Relaxed crystal structures

RbCaCoH6 (F-43m), relaxed in r2SCAN:
{"group": "F-43m", "cell": {"a": 7.527}, "sites": [["Rb", "4a", 0, 0, 0], ["Ca", "4b", 0.5, 0.5, 0.5], ["Co", "4c", 0.25, 0.25, 0.25], ["H", "24g", 0.0446, 0.25, 0.25]]}

Ca2FeH6 (Fm-3m), relaxed in r2SCAN:
{"group": "Fm-3m", "cell": {"a": 6.981}, "sites": [["Ca", "8c", 0.25, 0.25, 0.25], ["Fe", "4a", 0, 0, 0], ["H", "24e", 0.2283, 0, 0]]}

CaYReH6 (F-43m), relaxed in r2SCAN:
{"group": "F-43m", "cell": {"a": 7.167}, "sites": [["Y", "4a", 0, 0, 0], ["Ca", "4b", 0.5, 0.5, 0.5], ["Re", "4c", 0.25, 0.25, 0.25], ["H", "24g", 0.0037, 0.25, 0.25]]}

Ca3H4Te (P4/mmm), relaxed in r2SCAN:
{"group": "P4/mmm", "cell": {"a": 3.91, "c": 8.821}, "sites": [["Ca", "1a", 0, 0, 0], ["Ca", "2h", 0.5, 0.5, 0.2942], ["H", "4i", 0, 0.5, 0.1504], ["Te", "1b", 0, 0, 0.5]]}

SrCa2H4Te (P4/mmm), relaxed in r2SCAN:
{"group": "P4/mmm", "cell": {"a": 3.994, "c": 9.069}, "sites": [["Sr", "1a", 0, 0, 0], ["Ca", "2h", 0.5, 0.5, 0.3008], ["H", "4i", 0, 0.5, 0.1618], ["Te", "1b", 0, 0, 0.5]]}

Ca2MgH4Te (P4/mmm), relaxed in r2SCAN:
{"group": "P4/mmm", "cell": {"a": 3.769, "c": 8.618}, "sites": [["Mg", "1a", 0, 0, 0], ["Ca", "2h", 0.5, 0.5, 0.2866], ["H", "4i", 0, 0.5, 0.1379], ["Te", "1b", 0, 0, 0.5]]}

SrCa2H4Te (P4mm), relaxed in r2SCAN:
{"group": "P4mm", "cell": {"a": 3.986, "c": 9.066}, "sites": [["Ca", "1a", 0, 0, 0], ["H", "2c", 0.5, 0, 0.1471], ["Sr", "1b", 0.5, 0.5, 0.3055], ["Te", "1a", 0, 0, 0.5219], ["Ca", "1b", 0.5, 0.5, 0.7177], ["H", "2c", 0.5, 0, 0.8558]]}

SrCa2H4Te (P3m1), relaxed in r2SCAN:
{"group": "P3m1", "cell": {"a": 4.089, "c": 10.758}, "sites": [["Ca", "1a", 0, 0, 0], ["H", "1b", "1/3", "2/3", 0.0706], ["H", "1a", 0, 0, 0.2135], ["Sr", "1b", "1/3", "2/3", 0.3054], ["Te", "1a", 0, 0, 0.5138], ["Ca", "1c", "2/3", "1/3", 0.7074], ["H", "1a", 0, 0, 0.7924], ["H", "1c", "2/3", "1/3", 0.9265]]}

SrCa2H4Te (R3m), relaxed in r2SCAN:
{"group": "R3m", "cell": {"a": 4.196, "c": 30.727}, "sites": [["Ca", "3a", 0, 0, 0], ["H", "3a", 0, 0, 0.689], ["H", "3a", 0, 0, 0.0758], ["Sr", "3a", 0, 0, 0.7702], ["Te", "3a", 0, 0, 0.5062], ["H", "3a", 0, 0, 0.3109], ["H", "3a", 0, 0, 0.9262], ["Ca", "3a", 0, 0, 0.2355]]}
